Relaxed structures from a DFT study of these cases:
- bis(cyclopentadienyl)dihydridomolybdenum adsorbed on a full inhibitor layer of aniline (bound by aniline → C6H6N* + ½ H2; 2.6 per nm²) on bare Mo(110)
- the reaction MoCp2H2 → C10H11Mo* + H* (by C-H scission; MoCp2H2 = bis(cyclopentadienyl)dihydridomolybdenum) at a full inhibitor layer of aniline (bound by aniline → C6H6N* + ½ H2; 2.6 per nm²) on bare Mo(110)
- the reaction MoCp2H2 → MoH(C5H5)2* + H* (MoCp2H2 = bis(cyclopentadienyl)dihydridomolybdenum) at a full inhibitor layer of aniline (bound by aniline → C6H6N* + ½ H2; 2.6 per nm²) on bare Mo(110)
- the reaction [C6H5N]H* + MoCp2H2 → [C6H5N]MoH(C5H5)2* + H2 (MoCp2H2 = bis(cyclopentadienyl)dihydridomolybdenum) at a full inhibitor layer of aniline (bound by aniline → C6H6N* + ½ H2; 2.6 per nm²) on bare Mo(110)
- bis(cyclopentadienyl)dihydridomolybdenum adsorbed on a full inhibitor layer of aniline (bound by aniline → C6H6N* + ½ H2; 2.6 per nm²), less one molecule per cell, on bare Mo(110)
- the reaction MoCp2H2 → MoH(C5H5)2* + H* (MoCp2H2 = bis(cyclopentadienyl)dihydridomolybdenum) at a full inhibitor layer of aniline (bound by aniline → C6H6N* + ½ H2; 2.6 per nm²), less one molecule per cell, on bare Mo(110)

They can include metastable forms and reference structures, such as a clean host or a free molecule. Learned potentials proposed many of the starting structures, and made any amorphous part.

A slab (C28H30Mo89N3), relaxed in r2SCAN+rVV10 with the first 44 atoms held:
150
Lattice="12.9631 0 0 -6.1003 11.8623 0 0 0 25" pbc="T T F"
Mo 6.482 0 6
Mo 9.15 0.539 6
Mo 11.819 1.078 6
Mo 1.525 1.618 6
Mo 4.194 2.157 6
Mo 6.863 2.696 6
Mo 9.532 3.235 6
Mo -0.762 3.774 6
Mo 1.906 4.314 6
Mo 4.575 4.853 6
Mo 7.244 5.392 6
Mo -3.05 5.931 6
Mo -0.381 6.47 6
Mo 2.288 7.01 6
Mo 4.957 7.549 6
Mo 7.625 8.088 6
Mo -2.669 8.627 6
Mo 0 9.166 6
Mo 2.669 9.706 6
Mo 5.338 10.245 6
Mo -4.957 10.784 6
Mo -2.288 11.323 6
Mo 0 0 8.223
Mo 2.669 0.539 8.223
Mo 5.338 1.078 8.223
Mo 8.007 1.618 8.223
Mo 10.676 2.157 8.223
Mo 0.381 2.696 8.223
Mo 3.05 3.235 8.223
Mo 5.719 3.774 8.223
Mo 8.388 4.314 8.223
Mo -1.906 4.853 8.223
Mo 0.763 5.392 8.223
Mo 3.431 5.931 8.223
Mo 6.1 6.47 8.223
Mo 8.769 7.01 8.223
Mo -1.525 7.549 8.223
Mo 1.144 8.088 8.223
Mo 3.813 8.627 8.223
Mo 6.482 9.166 8.223
Mo -3.813 9.706 8.223
Mo -1.144 10.245 8.223
Mo 1.525 10.784 8.223
Mo 4.194 11.323 8.223
Mo 11.816 1.059 10.443
Mo 1.536 1.569 10.411
Mo 6.879 2.698 10.426
Mo 9.545 3.238 10.446
Mo -0.78 3.796 10.45
Mo 4.579 4.862 10.424
Mo 7.226 5.405 10.447
Mo 2.281 6.999 10.442
Mo 4.943 7.539 10.379
Mo -4.953 10.772 10.421
Mo 6.477 0.038 10.456
Mo 9.172 0.54 10.512
Mo 4.195 2.166 10.459
Mo 1.916 4.304 10.473
Mo -3.057 5.973 10.458
Mo -0.36 6.465 10.498
Mo 7.627 8.094 10.479
Mo -2.669 8.62 10.49
Mo -0.014 9.172 10.465
Mo 2.634 9.731 10.464
Mo 5.338 10.245 10.468
Mo -2.283 11.315 10.482
Mo 2.68 0.546 12.546
Mo 0.49 2.657 12.516
Mo 8.471 4.316 12.545
Mo 3.923 8.59 12.546
Mo 3.026 3.269 12.579
Mo 5.649 3.777 12.609
Mo -1.844 4.846 12.625
Mo 3.431 5.937 12.632
Mo 6.152 6.483 12.596
Mo 6.508 9.179 12.59
Mo -1.107 10.273 12.614
Mo 1.538 10.765 12.612
Mo 5.353 1.084 12.664
Mo 8.009 1.707 12.717
Mo 10.764 2.119 12.719
Mo 8.773 6.96 12.721
Mo -1.569 7.572 12.739
Mo 1.185 8.066 12.686
Mo -3.877 9.688 12.709
Mo 6.845 11.814 12.669
Mo 0.714 5.45 12.75
Mo 4.136 11.36 12.755
N 7.353 5.843 14.292
H -3.205 10.471 14.268
C 7.079 4.427 14.449
N -0.658 4.586 14.39
N 2.711 10.568 14.39
H -1.11 7.96 14.533
C -0.57 3.161 14.556
C 2.751 9.148 14.586
C 0.881 1.138 14.66
C 0.769 2.597 14.669
C 8.178 3.484 14.677
C 4.138 7.094 14.743
C 4.059 8.548 14.725
C 11.385 0.901 14.813
C 6.562 1.612 14.787
C 5.478 2.58 14.781
C 5.747 3.987 14.782
C 1.667 6.922 14.827
C 1.573 8.359 14.841
H -0.495 10.563 14.765
C 12.707 0.297 14.872
C 7.915 2.085 14.917
C 11.228 2.343 14.858
C 2.973 6.277 14.871
H 1.843 0.739 14.982
Mo -2.603 8.876 14.956
H 9.095 3.902 15.078
H 5.081 6.687 15.096
H 6.353 0.647 15.233
H 4.531 2.268 15.204
H 1.537 3.188 15.167
H 5.046 4.669 15.24
H -0.88 5.102 15.242
H 7.406 6.298 15.2
H 0.67 8.825 15.191
H 4.841 9.133 15.203
H 2.422 11.086 15.221
H 10.589 0.316 15.268
H 0.845 6.385 15.287
H 10.427 2.772 15.446
H 3.05 5.331 15.397
H 7.482 8.135 15.363
H 6.732 11.211 15.381
H 3.58 0.306 15.451
H 8.607 1.52 15.531
H 9.383 6.158 15.687
C -1.064 10.486 15.726
C 8.404 8.184 15.923
C -3.563 7.155 16.091
C -1.83 11.67 16.112
C -4.155 9.301 16.702
H -4.667 10.248 16.776
C -0.195 10.245 16.89
C -2.567 7.672 16.969
H 0.532 9.453 16.985
H -1.673 7.159 17.291
C -2.944 8.979 17.344
C 4.585 0.178 17.388
H 4.143 0.993 17.947
C -0.486 11.158 17.867
H -2.37 9.646 17.966
H -0.036 11.194 18.851

A slab (C28H30Mo89N3), relaxed in r2SCAN+rVV10 with the first 44 atoms held:
150
Lattice="12.9631 0 0 -6.1003 11.8623 0 0 0 25" pbc="T T F"
Mo 6.482 0 6
Mo 9.15 0.539 6
Mo 11.819 1.078 6
Mo 1.525 1.618 6
Mo 4.194 2.157 6
Mo 6.863 2.696 6
Mo 9.532 3.235 6
Mo -0.762 3.774 6
Mo 1.906 4.314 6
Mo 4.575 4.853 6
Mo 7.244 5.392 6
Mo -3.05 5.931 6
Mo -0.381 6.47 6
Mo 2.288 7.01 6
Mo 4.957 7.549 6
Mo 7.625 8.088 6
Mo -2.669 8.627 6
Mo 0 9.166 6
Mo 2.669 9.706 6
Mo 5.338 10.245 6
Mo -4.957 10.784 6
Mo -2.288 11.323 6
Mo 0 0 8.223
Mo 2.669 0.539 8.223
Mo 5.338 1.078 8.223
Mo 8.007 1.618 8.223
Mo 10.676 2.157 8.223
Mo 0.381 2.696 8.223
Mo 3.05 3.235 8.223
Mo 5.719 3.774 8.223
Mo 8.388 4.314 8.223
Mo -1.906 4.853 8.223
Mo 0.763 5.392 8.223
Mo 3.431 5.931 8.223
Mo 6.1 6.47 8.223
Mo 8.769 7.01 8.223
Mo -1.525 7.549 8.223
Mo 1.144 8.088 8.223
Mo 3.813 8.627 8.223
Mo 6.482 9.166 8.223
Mo -3.813 9.706 8.223
Mo -1.144 10.245 8.223
Mo 1.525 10.784 8.223
Mo 4.194 11.323 8.223
Mo 11.823 1.068 10.443
Mo 1.539 1.585 10.397
Mo 6.878 2.672 10.421
Mo 9.553 3.221 10.404
Mo -0.783 3.801 10.447
Mo 4.583 4.863 10.408
Mo 2.287 7 10.44
Mo 4.943 7.538 10.367
Mo -0.01 9.159 10.439
Mo 9.182 0.521 10.462
Mo 4.192 2.159 10.491
Mo 1.92 4.315 10.46
Mo 7.233 5.416 10.456
Mo 9.89 5.937 10.454
Mo -0.357 6.469 10.477
Mo 7.625 8.104 10.474
Mo -2.673 8.641 10.504
Mo 2.638 9.727 10.452
Mo 5.349 10.243 10.469
Mo -4.927 10.8 10.467
Mo 0.342 11.85 10.47
Mo -2.279 11.321 10.556
Mo 0.491 2.681 12.513
Mo 3.901 8.603 12.55
Mo 6.457 9.178 12.544
Mo 7.98 1.642 12.568
Mo 3.031 3.282 12.557
Mo 5.704 3.816 12.601
Mo 8.465 4.233 12.595
Mo -1.859 4.824 12.59
Mo 3.425 5.96 12.619
Mo 6.105 6.51 12.577
Mo -1.57 7.587 12.623
Mo 1.561 10.772 12.593
Mo 12.934 0.025 12.66
Mo 10.743 2.137 12.682
Mo 0.727 5.484 12.742
Mo 1.183 8.089 12.688
Mo 4.135 11.386 12.747
Mo 2.71 0.569 12.757
Mo 5.34 1.133 12.786
Mo 8.715 7.022 12.78
Mo -3.79 9.728 12.819
Mo -1.092 10.216 12.802
H 7.521 10.327 13.647
N 7.238 6.168 14.331
H -0.437 11.315 14.253
N -0.638 4.735 14.365
N 2.735 10.646 14.388
C 7.096 4.754 14.485
C 0.783 1.268 14.554
C 0.75 2.73 14.644
C -0.559 3.326 14.558
C -2.852 7.211 14.589
C -3.928 8.232 14.65
C 2.741 9.224 14.578
C 6.911 1.891 14.676
C 8.195 2.554 14.725
C 5.716 2.727 14.655
C 5.801 4.158 14.739
C 4.082 7.143 14.738
C 4.034 8.596 14.724
H 1.754 0.827 14.818
C 8.298 4.002 14.769
C -1.571 7.955 14.77
C 12.595 0.456 14.861
C 11.304 1.118 14.896
C 11.228 2.551 14.856
C 2.9 6.352 14.862
C 1.612 7.03 14.855
C 1.541 8.47 14.865
H 4.794 2.306 15.007
Mo -2.094 11.387 14.994
H 1.545 3.279 15.145
H -2.969 6.26 15.105
H 5.01 6.715 15.095
H 6.859 0.95 15.214
H 8.959 1.984 15.231
H 5.015 4.726 15.216
H -0.927 5.256 15.194
H 7.124 6.672 15.211
H 8.117 8.033 15.186
H 4.838 9.166 15.184
C -3.328 9.492 15.195
H 2.462 11.173 15.218
H 10.414 3.079 15.326
H 0.806 6.491 15.336
H -0.78 7.396 15.255
H 0.683 8.988 15.276
H 10.497 0.582 15.387
H 9.062 4.486 15.37
H 2.963 5.404 15.388
H 6.623 11.406 15.433
C -1.908 9.236 15.452
H -3.989 9.897 15.949
H 3.152 2.379 16.202
H -1.523 9.255 16.469
C 3.47 1.412 16.563
H 5.681 1.629 16.724
C 4.805 1.017 16.826
H 1.543 0.345 16.902
C 2.62 0.352 16.951
C -1.315 11.573 17.346
C -2.664 11.174 17.437
H -0.452 10.993 17.638
H -3.012 10.215 17.787
